Relaxed structures from a DFT study of the reaction HfCl4 → HfCl3* + Cl* (dissociative adsorption) on bare W(110)

They can include metastable forms and reference structures, such as a clean host or a free molecule. Learned potentials proposed many of the starting structures, and made any amorphous part.

A slab (W64), relaxed in r2SCAN+rVV10 with the first 32 atoms held:
64
Lattice="10.9511 0 0 -3.6504 10.3248 0 0 0 27.5" pbc="T T F"
W 0.913 1.291 6
W 3.65 1.291 6
W 6.388 1.291 6
W 9.126 1.291 6
W 0 3.872 6
W 2.738 3.872 6
W 5.475 3.872 6
W 8.213 3.872 6
W -0.913 6.453 6
W 1.825 6.453 6
W 4.563 6.453 6
W 7.301 6.453 6
W -1.825 9.034 6
W 0.913 9.034 6
W 3.65 9.034 6
W 6.388 9.034 6
W 0 0 8.235
W 2.738 0 8.235
W 5.476 0 8.235
W 8.213 0 8.235
W -0.913 2.581 8.235
W 1.825 2.581 8.235
W 4.563 2.581 8.235
W 7.301 2.581 8.235
W -1.825 5.162 8.235
W 0.913 5.162 8.235
W 3.65 5.162 8.235
W 6.388 5.162 8.235
W -2.738 7.744 8.235
W 0 7.744 8.235
W 2.738 7.744 8.235
W 5.475 7.744 8.235
W 0.913 1.291 10.479
W 3.65 1.29 10.479
W 6.388 1.291 10.479
W 9.126 1.29 10.479
W 0 3.872 10.479
W 2.738 3.872 10.479
W 5.475 3.872 10.478
W 8.213 3.872 10.479
W -0.912 6.453 10.479
W 1.825 6.453 10.479
W 4.563 6.453 10.479
W 7.301 6.453 10.479
W -1.825 9.034 10.479
W 0.913 9.034 10.479
W 3.65 9.034 10.479
W 6.388 9.034 10.479
W 0 0 12.641
W 2.738 0 12.642
W 5.476 0 12.642
W 8.213 0.001 12.641
W -0.912 2.581 12.641
W 1.825 2.581 12.641
W 4.563 2.581 12.641
W 7.3 2.582 12.641
W -1.825 5.162 12.641
W 0.912 5.163 12.641
W 3.65 5.163 12.641
W 6.388 5.162 12.641
W -2.738 7.743 12.641
W 0 7.744 12.641
W 2.738 7.744 12.641
W 5.476 7.743 12.641

A slab (Cl4HfW64), relaxed in r2SCAN+rVV10 with the first 32 atoms held:
69
Lattice="10.9511 0 0 -3.6504 10.3248 0 0 0 27.5" pbc="T T F"
W 0.913 1.291 6
W 3.65 1.291 6
W 6.388 1.291 6
W 9.126 1.291 6
W 0 3.872 6
W 2.738 3.872 6
W 5.475 3.872 6
W 8.213 3.872 6
W -0.913 6.453 6
W 1.825 6.453 6
W 4.563 6.453 6
W 7.301 6.453 6
W -1.825 9.034 6
W 0.913 9.034 6
W 3.65 9.034 6
W 6.388 9.034 6
W 0 0 8.235
W 2.738 0 8.235
W 5.476 0 8.235
W 8.213 0 8.235
W -0.913 2.581 8.235
W 1.825 2.581 8.235
W 4.563 2.581 8.235
W 7.301 2.581 8.235
W -1.825 5.162 8.235
W 0.913 5.162 8.235
W 3.65 5.162 8.235
W 6.388 5.162 8.235
W -2.738 7.744 8.235
W 0 7.744 8.235
W 2.738 7.744 8.235
W 5.475 7.744 8.235
W 0.915 1.291 10.474
W 3.652 1.298 10.466
W 6.378 1.302 10.484
W 9.121 1.292 10.475
W 0.014 3.866 10.479
W 2.75 3.863 10.491
W 5.481 3.881 10.466
W 8.223 3.87 10.473
W 7.29 6.448 10.483
W -0.91 6.451 10.486
W 1.823 6.451 10.481
W 4.555 6.461 10.473
W -1.839 9.009 10.455
W 0.91 9.03 10.482
W 3.637 9.041 10.477
W 6.384 9.036 10.476
W 8.209 0 12.633
W 10.888 0.026 12.618
W 7.339 2.588 12.627
W 10.034 2.587 12.636
W -1.81 5.155 12.634
W 0.907 5.155 12.634
W 3.636 5.203 12.631
W 6.405 5.189 12.596
W 2.743 7.748 12.636
W 5.48 7.768 12.642
W -0.962 10.291 12.597
W 5.472 0.012 12.729
W 4.592 2.625 12.705
W 0.041 7.7 12.661
W 8.195 7.759 12.651
W 1.828 2.537 12.766
Cl -1.188 8.72 14.663
Hf 3.578 1.157 14.901
Cl 4.965 3.158 15.205
Cl 1.899 10.061 15.31
Cl 1.554 2.475 15.377

A slab (Cl4HfW64), relaxed in r2SCAN+rVV10 with the first 32 atoms held:
69
Lattice="10.9511 0 0 -3.6504 10.3248 0 0 0 27.5" pbc="T T F"
W 0.913 1.291 6
W 3.65 1.291 6
W 6.388 1.291 6
W 9.126 1.291 6
W 0 3.872 6
W 2.738 3.872 6
W 5.475 3.872 6
W 8.213 3.872 6
W -0.913 6.453 6
W 1.825 6.453 6
W 4.563 6.453 6
W 7.301 6.453 6
W -1.825 9.034 6
W 0.913 9.034 6
W 3.65 9.034 6
W 6.388 9.034 6
W 0 0 8.235
W 2.738 0 8.235
W 5.476 0 8.235
W 8.213 0 8.235
W -0.913 2.581 8.235
W 1.825 2.581 8.235
W 4.563 2.581 8.235
W 7.301 2.581 8.235
W -1.825 5.162 8.235
W 0.913 5.162 8.235
W 3.65 5.162 8.235
W 6.388 5.162 8.235
W -2.738 7.744 8.235
W 0 7.744 8.235
W 2.738 7.744 8.235
W 5.475 7.744 8.235
W 0.927 1.283 10.492
W 3.656 1.268 10.475
W 6.383 1.313 10.476
W 9.111 1.298 10.492
W -0.002 3.869 10.468
W 2.736 3.874 10.474
W 5.489 3.883 10.467
W 8.215 3.871 10.478
W -0.915 6.449 10.48
W 1.836 6.446 10.476
W 4.552 6.46 10.476
W 7.303 6.457 10.481
W -1.826 9.035 10.478
W 0.899 9.023 10.467
W 3.652 9.031 10.474
W 6.39 9.037 10.468
W -0.915 2.591 12.633
W 1.789 2.597 12.612
W 4.578 2.642 12.613
W -1.821 5.152 12.638
W 0.905 5.155 12.63
W 6.415 5.186 12.603
W -0.027 7.721 12.603
W -2.742 7.753 12.638
W 5.484 7.752 12.63
W 1.81 10.264 12.613
W 4.6 10.31 12.613
W 7.302 10.315 12.633
W 3.626 5.19 12.676
W 2.763 7.717 12.678
W 2.746 0.004 12.775
W 7.292 2.577 12.775
Hf 5.021 1.289 14.933
Cl 4.001 3.635 14.976
Cl 2.386 9.262 14.973
Cl 2.801 0.256 15.361
Cl 7.242 2.32 15.362

A slab (Cl4HfW64), relaxed in r2SCAN+rVV10 with the first 32 atoms held:
69
Lattice="10.9511 0 0 -3.6504 10.3248 0 0 0 27.5" pbc="T T F"
W 0.913 1.291 6
W 3.65 1.291 6
W 6.388 1.291 6
W 9.126 1.291 6
W 0 3.872 6
W 2.738 3.872 6
W 5.475 3.872 6
W 8.213 3.872 6
W -0.913 6.453 6
W 1.825 6.453 6
W 4.563 6.453 6
W 7.301 6.453 6
W -1.825 9.034 6
W 0.913 9.034 6
W 3.65 9.034 6
W 6.388 9.034 6
W 0 0 8.235
W 2.738 0 8.235
W 5.476 0 8.235
W 8.213 0 8.235
W -0.913 2.581 8.235
W 1.825 2.581 8.235
W 4.563 2.581 8.235
W 7.301 2.581 8.235
W -1.825 5.162 8.235
W 0.913 5.162 8.235
W 3.65 5.162 8.235
W 6.388 5.162 8.235
W -2.738 7.744 8.235
W 0 7.744 8.235
W 2.738 7.744 8.235
W 5.475 7.744 8.235
W 0.921 1.29 10.486
W 3.653 1.289 10.462
W 6.389 1.303 10.477
W 9.122 1.297 10.484
W 0.008 3.866 10.482
W 2.742 3.864 10.486
W 5.484 3.883 10.47
W 8.222 3.868 10.485
W -0.906 6.446 10.485
W 1.818 6.454 10.483
W 4.554 6.459 10.467
W 7.297 6.456 10.488
W -1.833 9.022 10.469
W 0.902 9.028 10.477
W 3.644 9.038 10.462
W 6.379 9.041 10.467
W 10.908 0.016 12.635
W -0.901 2.589 12.647
W 0.909 5.148 12.646
W -1.816 5.156 12.638
W 3.622 5.198 12.634
W 6.383 5.191 12.607
W 2.747 7.736 12.629
W 8.185 7.741 12.609
W 5.458 7.758 12.634
W 1.843 10.311 12.645
W 4.573 10.319 12.629
W 1.864 2.553 12.715
W 4.571 2.627 12.667
W 7.326 2.574 12.677
W 0.017 7.721 12.676
W -0.953 10.302 12.663
Cl 5.755 2.952 14.905
Cl -0.875 9.038 14.881
Hf 3.839 1.147 14.977
Cl 2.209 10.036 15.169
Cl 2.337 2.177 16.455

A slab (Cl4HfW64), relaxed in r2SCAN+rVV10 with the first 32 atoms held:
69
Lattice="10.9511 0 0 -3.6504 10.3248 0 0 0 27.5" pbc="T T F"
W 0.913 1.291 6
W 3.65 1.291 6
W 6.388 1.291 6
W 9.126 1.291 6
W 0 3.872 6
W 2.738 3.872 6
W 5.476 3.872 6
W 8.213 3.872 6
W -0.913 6.453 6
W 1.825 6.453 6
W 4.563 6.453 6
W 7.301 6.453 6
W -1.825 9.034 6
W 0.913 9.034 6
W 3.65 9.034 6
W 6.388 9.034 6
W 0 0 8.235
W 2.738 0 8.235
W 5.476 0 8.235
W 8.213 0 8.235
W -0.913 2.581 8.235
W 1.825 2.581 8.235
W 4.563 2.581 8.235
W 7.301 2.581 8.235
W -1.825 5.162 8.235
W 0.913 5.162 8.235
W 3.65 5.162 8.235
W 6.388 5.162 8.235
W -2.738 7.744 8.235
W 0 7.744 8.235
W 2.738 7.744 8.235
W 5.476 7.744 8.235
W 7.315 6.473 10.445
W 0.904 1.292 10.471
W 3.648 1.287 10.466
W 6.375 1.3 10.484
W 9.112 1.299 10.485
W 0.004 3.872 10.478
W 2.751 3.862 10.484
W 5.473 3.868 10.478
W 8.215 3.877 10.471
W -0.906 6.449 10.476
W 1.838 6.442 10.486
W 4.567 6.456 10.47
W -1.821 9.041 10.48
W 0.917 9.026 10.471
W 3.65 9.038 10.479
W 6.382 9.039 10.477
W -0.904 2.576 12.63
W 1.791 2.57 12.62
W -1.815 5.164 12.638
W 0.906 5.165 12.632
W 6.418 5.204 12.595
W 0 7.727 12.641
W 2.729 7.75 12.631
W 8.202 7.726 12.624
W 5.474 7.754 12.637
W -0.931 10.297 12.601
W 1.827 10.288 12.621
W 4.569 10.319 12.633
W 7.286 10.319 12.641
W 4.533 2.538 12.704
W 7.301 2.61 12.756
W 3.679 5.172 12.755
Hf 5.718 4.215 15.073
Cl 4.271 2.17 15.168
Cl 7.554 2.481 15.248
Cl 3.472 5.37 15.247
Cl 6.712 5.622 16.661

A slab (Cl4HfW64), relaxed in r2SCAN+rVV10 with the first 32 atoms held:
69
Lattice="10.9511 0 0 -3.6504 10.3248 0 0 0 27.5" pbc="T T F"
W 0.913 1.291 6
W 3.65 1.291 6
W 6.388 1.291 6
W 9.126 1.291 6
W 0 3.872 6
W 2.738 3.872 6
W 5.475 3.872 6
W 8.213 3.872 6
W -0.913 6.453 6
W 1.825 6.453 6
W 4.563 6.453 6
W 7.301 6.453 6
W -1.825 9.034 6
W 0.913 9.034 6
W 3.65 9.034 6
W 6.388 9.034 6
W 0 0 8.235
W 2.738 0 8.235
W 5.476 0 8.235
W 8.213 0 8.235
W -0.913 2.581 8.235
W 1.825 2.581 8.235
W 4.563 2.581 8.235
W 7.301 2.581 8.235
W -1.825 5.162 8.235
W 0.913 5.162 8.235
W 3.65 5.162 8.235
W 6.388 5.162 8.235
W -2.738 7.744 8.235
W 0 7.744 8.235
W 2.738 7.744 8.235
W 5.475 7.744 8.235
W 4.575 6.465 10.447
W 0.913 1.291 10.468
W 3.646 1.295 10.487
W 6.383 1.293 10.493
W 9.117 1.296 10.48
W 0.015 3.864 10.486
W 2.724 3.873 10.471
W 5.484 3.869 10.481
W 8.224 3.876 10.468
W -0.901 6.443 10.481
W 1.828 6.454 10.477
W 7.304 6.453 10.475
W -1.824 9.029 10.471
W 0.91 9.028 10.465
W 3.64 9.036 10.486
W 6.391 9.043 10.479
W 10.001 2.562 12.622
W 3.68 5.198 12.62
W 6.397 5.169 12.64
W 9.115 5.15 12.623
W 5.467 7.725 12.632
W 8.216 7.725 12.637
W 0.003 7.759 12.619
W 2.742 7.764 12.643
W -0.916 10.293 12.617
W 4.602 10.286 12.646
W 7.288 10.306 12.612
W 1.813 2.536 12.722
W 7.315 2.582 12.676
W 4.516 2.655 12.671
W 0.925 5.17 12.75
W 1.826 10.32 12.671
Cl 5.817 1.686 14.569
Hf 2.861 4.235 15.071
Cl 1.848 2.042 15.259
Cl 0.768 5.443 15.317
Cl 4.451 4.702 16.716

A slab (Cl4HfW64), relaxed in r2SCAN+rVV10 with the first 32 atoms held:
69
Lattice="10.9511 0 0 -3.6504 10.3248 0 0 0 27.5" pbc="T T F"
W 0.913 1.291 6
W 3.65 1.291 6
W 6.388 1.291 6
W 9.126 1.291 6
W 0 3.872 6
W 2.738 3.872 6
W 5.475 3.872 6
W 8.213 3.872 6
W -0.913 6.453 6
W 1.825 6.453 6
W 4.563 6.453 6
W 7.301 6.453 6
W -1.825 9.034 6
W 0.913 9.034 6
W 3.65 9.034 6
W 6.388 9.034 6
W 0 0 8.235
W 2.738 0 8.235
W 5.476 0 8.235
W 8.213 0 8.235
W -0.913 2.581 8.235
W 1.825 2.581 8.235
W 4.563 2.581 8.235
W 7.301 2.581 8.235
W -1.825 5.162 8.235
W 0.913 5.162 8.235
W 3.65 5.162 8.235
W 6.388 5.162 8.235
W -2.738 7.744 8.235
W 0 7.744 8.235
W 2.738 7.744 8.235
W 5.475 7.744 8.235
W 0.911 1.293 10.497
W 3.637 1.274 10.462
W 6.384 1.288 10.472
W 9.126 1.289 10.478
W -0.002 3.872 10.478
W 2.737 3.881 10.469
W 5.468 3.888 10.476
W 8.204 3.876 10.478
W 1.835 6.448 10.479
W 4.574 6.446 10.485
W -0.906 6.453 10.466
W 7.304 6.454 10.475
W -1.835 9.033 10.492
W 0.912 9.033 10.472
W 3.645 9.034 10.475
W 6.375 9.034 10.466
W 8.223 0.014 12.636
W 4.554 2.562 12.622
W 7.266 2.558 12.647
W 9.963 2.608 12.638
W -1.802 5.162 12.631
W 0.892 5.153 12.624
W -2.727 7.752 12.607
W 0.002 7.75 12.635
W 2.732 7.761 12.622
W 5.479 7.774 12.619
W 5.476 0.01 12.66
W 10.916 0.006 12.685
W 1.797 2.599 12.658
W 3.647 5.155 12.735
W 6.405 5.199 12.716
W -0.856 10.294 12.66
Cl 1.481 0.889 14.566
Hf 5.059 3.647 15.091
Cl 6.919 5.179 15.262
Cl 3.273 5.26 15.308
Cl 4.847 1.995 16.726

A slab (Cl4HfW64), relaxed in r2SCAN+rVV10 with the first 32 atoms held:
69
Lattice="10.9511 0 0 -3.6504 10.3248 0 0 0 27.5" pbc="T T F"
W 0.913 1.291 6
W 3.65 1.291 6
W 6.388 1.291 6
W 9.126 1.291 6
W 0 3.872 6
W 2.738 3.872 6
W 5.475 3.872 6
W 8.213 3.872 6
W -0.913 6.453 6
W 1.825 6.453 6
W 4.563 6.453 6
W 7.301 6.453 6
W -1.825 9.034 6
W 0.913 9.034 6
W 3.65 9.034 6
W 6.388 9.034 6
W 0 0 8.235
W 2.738 0 8.235
W 5.476 0 8.235
W 8.213 0 8.235
W -0.913 2.581 8.235
W 1.825 2.581 8.235
W 4.563 2.581 8.235
W 7.301 2.581 8.235
W -1.825 5.162 8.235
W 0.913 5.162 8.235
W 3.65 5.162 8.235
W 6.388 5.162 8.235
W -2.738 7.744 8.235
W 0 7.744 8.235
W 2.738 7.744 8.235
W 5.475 7.744 8.235
W 0.895 1.291 10.475
W 3.64 1.296 10.489
W 6.39 1.288 10.472
W 9.121 1.299 10.486
W 0.01 3.864 10.488
W 2.744 3.865 10.499
W 5.474 3.868 10.486
W 8.219 3.873 10.463
W -0.915 6.448 10.481
W 1.832 6.45 10.487
W 4.564 6.46 10.461
W 7.298 6.459 10.462
W -1.828 9.036 10.476
W 0.901 9.026 10.453
W 3.644 9.031 10.47
W 6.382 9.042 10.471
W 0.008 0 12.62
W 2.737 0.006 12.64
W -1.825 5.196 12.601
W 0.865 5.207 12.644
W 6.382 5.203 12.615
W 2.728 7.724 12.637
W 5.474 7.721 12.615
W 0.009 7.771 12.634
W 8.201 7.758 12.633
W 1.805 10.305 12.641
W 4.653 2.532 12.745
W -0.881 2.57 12.688
W 1.809 2.583 12.68
W 7.307 2.645 12.666
W 3.65 5.18 12.675
W 4.543 10.27 12.696
Cl 3.247 3.512 14.564
Cl 8.477 2.872 14.923
Hf 6.527 1.157 14.995
Cl 4.757 9.937 15.25
Cl 5.034 1.274 16.791

A slab (Cl4HfW64), relaxed in r2SCAN+rVV10 with the first 32 atoms held:
69
Lattice="10.9511 0 0 -3.6504 10.3248 0 0 0 27.5" pbc="T T F"
W 0.913 1.291 6
W 3.65 1.291 6
W 6.388 1.291 6
W 9.126 1.291 6
W 0 3.872 6
W 2.738 3.872 6
W 5.476 3.872 6
W 8.213 3.872 6
W -0.913 6.453 6
W 1.825 6.453 6
W 4.563 6.453 6
W 7.301 6.453 6
W -1.825 9.034 6
W 0.913 9.034 6
W 3.65 9.034 6
W 6.388 9.034 6
W 0 0 8.235
W 2.738 0 8.235
W 5.476 0 8.235
W 8.213 0 8.235
W -0.913 2.581 8.235
W 1.825 2.581 8.235
W 4.563 2.581 8.235
W 7.301 2.581 8.235
W -1.825 5.162 8.235
W 0.913 5.162 8.235
W 3.65 5.162 8.235
W 6.388 5.162 8.235
W -2.738 7.744 8.235
W 0 7.744 8.235
W 2.738 7.744 8.235
W 5.476 7.744 8.235
W 0.917 1.289 10.477
W 3.654 1.278 10.466
W 6.392 1.284 10.481
W 9.127 1.294 10.47
W -0.003 3.868 10.473
W 2.747 3.865 10.49
W 5.476 3.87 10.494
W 8.21 3.879 10.472
W 1.816 6.439 10.454
W 4.565 6.445 10.495
W -0.916 6.455 10.474
W 7.298 6.463 10.475
W -1.823 9.031 10.479
W 0.914 9.032 10.476
W 3.668 9.032 10.47
W 6.378 9.044 10.485
W 0.032 0.004 12.622
W 2.75 0.009 12.636
W -0.894 2.601 12.613
W 1.819 2.582 12.636
W 7.341 2.567 12.62
W 0.924 5.17 12.631
W 9.118 5.17 12.637
W -2.724 7.744 12.626
W 2.717 7.716 12.629
W 1.82 10.3 12.644
W 8.232 0.024 12.716
W 4.575 2.523 12.674
W 6.428 5.139 12.656
W 3.592 5.187 12.674
W -0.003 7.747 12.655
W 5.482 7.759 12.735
Cl 4.914 4.251 14.552
Hf 3.55 8.592 15.096
Cl 8.062 0.517 15.268
Cl 5.703 7.519 15.31
Cl 2.044 7.957 16.761
